Computed properties of KNaHI (P4mm)

The formula and the starting structure were drawn at random, so another structure may well be more stable.

Method
VASP relaxed the cell in PBE, with PBE PAW potentials (H, Na_pv, K_sv, I), a 520 eV cutoff, Gaussian smearing of 0.02 eV. That geometry also served for G0W0@PBE (ABINIT). A copy was also relaxed with the machine-learned potential SevenNet-l3i5+D3(BJ).

Computing times, on virtual CPUs of a shared server
Method | k-points | One run
PBE (VASP) | 7×7×4 | not given
r2SCAN (GPAW) | 7×7×4 | 94 s on 2 CPUs
HSE06@PBE (GPAW) | 4×4×2 | 32 s on 2 CPUs
G0W0@PBE (ABINIT) | 3×3×2 | not given
SevenNet-l3i5+D3(BJ) | n/a | under 1 s on 1 CPU
One run is the wall time to compute the 4-atom cell from scratch, at fixed geometry with those k-points, plus any analysis of its bands, orbitals and charges, which differs between methods.

The G0W0@PBE gap is rough, as its k-mesh is coarse. Spin-orbit coupling is left out of the properties listed below, though the crystal holds I. The formation energy's elemental references include the I2 molecule.

Properties
Property | Method and value
Band gap (eV) | PBE gives 3.48, G0W0@PBE gives 5.64
Formation energy (eV/atom) | PBE gives −0.770, SevenNet-l3i5+D3(BJ) gives −0.838
Volume per atom (Å³) | PBE gives 32.85, SevenNet-l3i5+D3(BJ) gives 30.90
Bulk modulus (GPa) | PBE gives 12, SevenNet-l3i5+D3(BJ) gives 13
Harmonic-mean electron mass (m_e) | PBE gives 0.409
Mean electronic permittivity | PBE gives 2.81

In PBE the gap is indirect; the valence edge is mainly H s; the conduction edge is mainly I s and Na s. RevPBE in the program Quantum ESPRESSO disagrees on the volume per atom, giving 35.20 Å³.

Stability
At 0 K, PBE finds no imaginary vibration at the zone centre, though local-orbital WC in the program SIESTA finds almost no stiffness against one strain.

Structure
The crystal is tetragonal (P4mm). Its primitive cell in extended XYZ format, in Å:
4
Lattice="4.2751 0 0 0 4.2751 0 0 0 7.1894" pbc="T T T"
H 0 0 0.525
Na 0 0 2.721
K 2.138 2.138 0.029
I 2.138 2.138 3.676

K has 4 H at 3.06 and 2 I at 3.54 to 3.65 Å; Na has 1 H at 2.20 and 4 I at 3.17 Å.